Relaxed crystal structures

YZnPb (P63/mmc), relaxed in r2SCAN:
{"group": "P6_3/mmc", "cell": {"a": 4.527, "c": 16.291}, "sites": [["Y", "2a", 0, 0, 0], ["Y", "2b", 0, 0, 0.25], ["Zn", "4f", "1/3", "2/3", 0.1663], ["Pb", "4f", "1/3", "2/3", 0.6111]]}

Y2ZnSnBi (P63/mmc), relaxed in r2SCAN:
{"group": "P6_3/mmc", "cell": {"a": 4.454, "c": 30.875}, "sites": [["Y", "2a", 0, 0, 0], ["Bi", "4f", "1/3", "2/3", 0.0593], ["Y", "4f", "2/3", "1/3", 0.1176], ["Sn", "4e", 0, 0, 0.1789], ["Zn", "4f", "1/3", "2/3", 0.2033], ["Y", "2d", "2/3", "1/3", 0.25]]}

Y2Zn3Bi4 (P63/mmc), relaxed in r2SCAN:
{"group": "P6_3/mmc", "cell": {"a": 4.529, "c": 29.489}, "sites": [["Bi", "2a", 0, 0, 0], ["Y", "4f", "1/3", "2/3", 0.0611], ["Bi", "4f", "2/3", "1/3", 0.1249], ["Zn", "4e", 0, 0, 0.156], ["Bi", "2b", 0, 0, 0.25], ["Zn", "2d", "2/3", "1/3", 0.25]]}

LiYZnBi2 (P63/mmc), relaxed in r2SCAN:
{"group": "P6_3/mmc", "cell": {"a": 4.522, "c": 30.206}, "sites": [["Y", "2a", 0, 0, 0], ["Bi", "4f", "1/3", "2/3", 0.0584], ["Li", "4f", "2/3", "1/3", 0.0897], ["Zn", "4f", "1/3", "2/3", 0.1485], ["Bi", "4f", "2/3", "1/3", 0.1852], ["Y", "2b", 0, 0, 0.25]]}

LiYZnBi2 (P3m1), relaxed in r2SCAN:
{"group": "P3m1", "cell": {"a": 4.554, "c": 7.395}, "sites": [["Y", "1a", 0, 0, 0], ["Bi", "1b", "1/3", "2/3", 0.2323], ["Li", "1c", "2/3", "1/3", 0.3595], ["Zn", "1b", "1/3", "2/3", 0.6059], ["Bi", "1c", "2/3", "1/3", 0.7445]]}

Y4Zn2Bi3 (P63/mmc), relaxed in r2SCAN:
{"group": "P6_3/mmc", "cell": {"a": 4.468, "c": 28.821}, "sites": [["Bi", "2a", 0, 0, 0], ["Y", "4f", "1/3", "2/3", 0.0627], ["Bi", "4f", "2/3", "1/3", 0.1262], ["Y", "4e", 0, 0, 0.1876], ["Zn", "2c", "1/3", "2/3", 0.25], ["Zn", "2d", "2/3", "1/3", 0.25]]}

LiY3Zn2Bi4 (P63/mmc), relaxed in r2SCAN:
{"group": "P6_3/mmc", "cell": {"a": 4.449, "c": 31.591}, "sites": [["Y", "2a", 0, 0, 0], ["Bi", "4f", "1/3", "2/3", 0.0581], ["Y", "4f", "2/3", "1/3", 0.1155], ["Bi", "4e", 0, 0, 0.1761], ["Zn", "4f", "1/3", "2/3", 0.211], ["Li", "2d", "2/3", "1/3", 0.25]]}

Y2ZnPbBi (P63/mmc), relaxed in r2SCAN:
{"group": "P6_3/mmc", "cell": {"a": 4.501, "c": 30.925}, "sites": [["Y", "2a", 0, 0, 0], ["Bi", "4f", "1/3", "2/3", 0.0587], ["Y", "4f", "2/3", "1/3", 0.1162], ["Pb", "4e", 0, 0, 0.1766], ["Zn", "4f", "1/3", "2/3", 0.2055], ["Y", "2d", "2/3", "1/3", 0.25]]}

NaY3Zn2Bi4 (P63/mmc), relaxed in r2SCAN:
{"group": "P6_3/mmc", "cell": {"a": 4.499, "c": 31.632}, "sites": [["Y", "2a", 0, 0, 0], ["Bi", "4f", "1/3", "2/3", 0.0575], ["Y", "4f", "2/3", "1/3", 0.1143], ["Bi", "4e", 0, 0, 0.1743], ["Zn", "4f", "1/3", "2/3", 0.2097], ["Na", "2d", "2/3", "1/3", 0.25]]}

SrY2Zn2Bi4 (P63/mmc), relaxed in r2SCAN:
{"group": "P6_3/mmc", "cell": {"a": 4.574, "c": 30.533}, "sites": [["Zn", "4f", "2/3", "1/3", 0.0314], ["Bi", "4f", "1/3", "2/3", 0.0612], ["Y", "4e", 0, 0, 0.1268], ["Bi", "4f", "2/3", "1/3", 0.1794], ["Sr", "2c", "1/3", "2/3", 0.25]]}

Y2ZnPbBi (R-3m), relaxed in r2SCAN:
{"group": "R-3m", "cell": {"a": 4.502, "c": 92.754}, "sites": [["Bi", "3a", 0, 0, 0], ["Y", "6c", 0, 0, 0.3527], ["Pb", "6c", 0, 0, 0.294], ["Zn", "6c", 0, 0, 0.049], ["Y", "6c", 0, 0, 0.3972], ["Zn", "6c", 0, 0, 0.0786], ["Pb", "6c", 0, 0, 0.2451], ["Y", "6c", 0, 0, 0.4418], ["Bi", "6c", 0, 0, 0.1276], ["Y", "6c", 0, 0, 0.1861], ["Bi", "3b", 0, 0, 0.5]]}

Y2ZnPbBi (R3m), relaxed in r2SCAN:
{"group": "R3m", "cell": {"a": 4.468, "c": 23.712}, "sites": [["Bi", "3a", 0, 0, 0], ["Y", "3a", 0, 0, 0.407], ["Pb", "3a", 0, 0, 0.8217], ["Zn", "3a", 0, 0, 0.188], ["Y", "3a", 0, 0, 0.5898]]}

Y2ZnTlBi (R3m), relaxed in r2SCAN:
{"group": "R3m", "cell": {"a": 4.498, "c": 23.021}, "sites": [["Bi", "3a", 0, 0, 0], ["Y", "3a", 0, 0, 0.4099], ["Tl", "3a", 0, 0, 0.8252], ["Zn", "3a", 0, 0, 0.1761], ["Y", "3a", 0, 0, 0.5878]]}
